Relaxed structures: Fm-3m Ir(111) on Fm-3m ZrN(100)

5 cells of Ir(111) on 3 of ZrN(100), with [1-21] along [001]; the film is strained by +1.4% and −2.4% in the plane and +0.4% along its normal. The learned potential PET-MAD placed the film on the substrate, for up to three pairs of terminations. DFT then relaxed up to 6 Å on each side of the interface, with the rest of the substrate held and the rest of the film rigid, and the same atoms of each slab alone.

The interface (Ir30N18Zr18), relaxed in r2SCAN+rVV10:
66
Lattice="3.2387 3.2387 0 -6.4773 3.2387 0 0 0 38.4" pbc="T T F"
N -6.473 3.24 6.51
N -3.234 3.24 6.51
N 0.004 3.24 6.51
Zr -1.618 1.62 6.713
Zr -4.856 4.858 6.713
Zr -1.618 4.858 6.713
N -1.617 1.619 8.865
Zr -3.239 3.237 8.897
Zr 0 3.237 8.897
Zr 3.238 3.238 8.897
N -4.856 4.857 8.865
N -1.617 4.857 8.865
N 0 0 11.174
Zr -1.619 1.619 11.174
Zr 1.619 1.619 11.174
N -3.239 3.239 11.174
N 0 3.239 11.174
Zr -1.619 4.858 11.174
Zr 0 0 13.464
N -1.619 1.619 13.464
N 1.619 1.619 13.464
Zr -3.239 3.239 13.464
Zr 0 3.239 13.464
N -1.619 4.858 13.464
Zr -1.628 1.613 15.845
Zr 1.619 1.618 15.844
N -3.241 3.238 15.809
N -0.005 3.237 15.807
N 3.236 3.237 15.806
Zr -1.621 4.86 15.846
N -1.631 1.609 17.925
N 1.612 1.618 17.93
N -1.621 4.858 17.93
Zr -0.048 3.191 18.443
Zr 0.01 0.011 18.455
Zr -3.225 3.264 18.453
Ir 0.132 1.41 20.896
Ir -4.396 2.706 20.864
Ir -1.775 3.321 20.896
Ir 0.809 3.985 20.877
Ir -3.715 5.264 20.869
Ir -1.343 1.856 23.116
Ir 1.247 2.503 23.1
Ir -5.891 3.144 23.1
Ir -3.292 3.783 23.098
Ir -0.691 4.441 23.098
Ir -2.85 2.294 25.314
Ir -0.26 2.941 25.317
Ir 2.33 3.589 25.315
Ir -4.798 4.237 25.3
Ir -2.202 4.881 25.299
Ir 0.185 1.448 27.529
Ir -4.349 2.744 27.529
Ir -1.759 3.391 27.529
Ir 0.832 4.039 27.529
Ir -3.702 5.335 27.529
Ir -1.312 1.891 29.733
Ir 1.279 2.539 29.733
Ir -5.846 3.186 29.733
Ir -3.255 3.834 29.733
Ir -0.664 4.482 29.733
Ir -2.809 2.334 31.902
Ir -0.218 2.982 31.902
Ir 2.373 3.63 31.902
Ir -4.752 4.277 31.902
Ir -2.161 4.925 31.902

The strained slab of Fm-3m Ir(111) alone (Ir30), relaxed in r2SCAN+rVV10:
30
Lattice="3.2387 3.2387 0 -6.4773 3.2387 0 0 0 24" pbc="T T F"
Ir 0.13 1.384 6.527
Ir -4.404 2.68 6.527
Ir -1.813 3.327 6.527
Ir 0.778 3.975 6.527
Ir -3.756 5.27 6.527
Ir -1.368 1.844 8.69
Ir 1.223 2.492 8.69
Ir -5.902 3.139 8.69
Ir -3.311 3.787 8.69
Ir -0.72 4.435 8.69
Ir -2.872 2.278 10.9
Ir -0.281 2.926 10.9
Ir 2.31 3.573 10.9
Ir -4.815 4.221 10.9
Ir -2.224 4.869 10.9
Ir 0.165 1.433 13.12
Ir -4.369 2.728 13.12
Ir -1.778 3.376 13.12
Ir 0.813 4.024 13.12
Ir -3.721 5.319 13.12
Ir -1.332 1.875 15.324
Ir 1.259 2.523 15.324
Ir -5.866 3.171 15.324
Ir -3.275 3.819 15.324
Ir -0.684 4.466 15.324
Ir -2.829 2.319 17.493
Ir -0.238 2.966 17.493
Ir 2.353 3.614 17.493
Ir -4.772 4.262 17.493
Ir -2.181 4.91 17.493
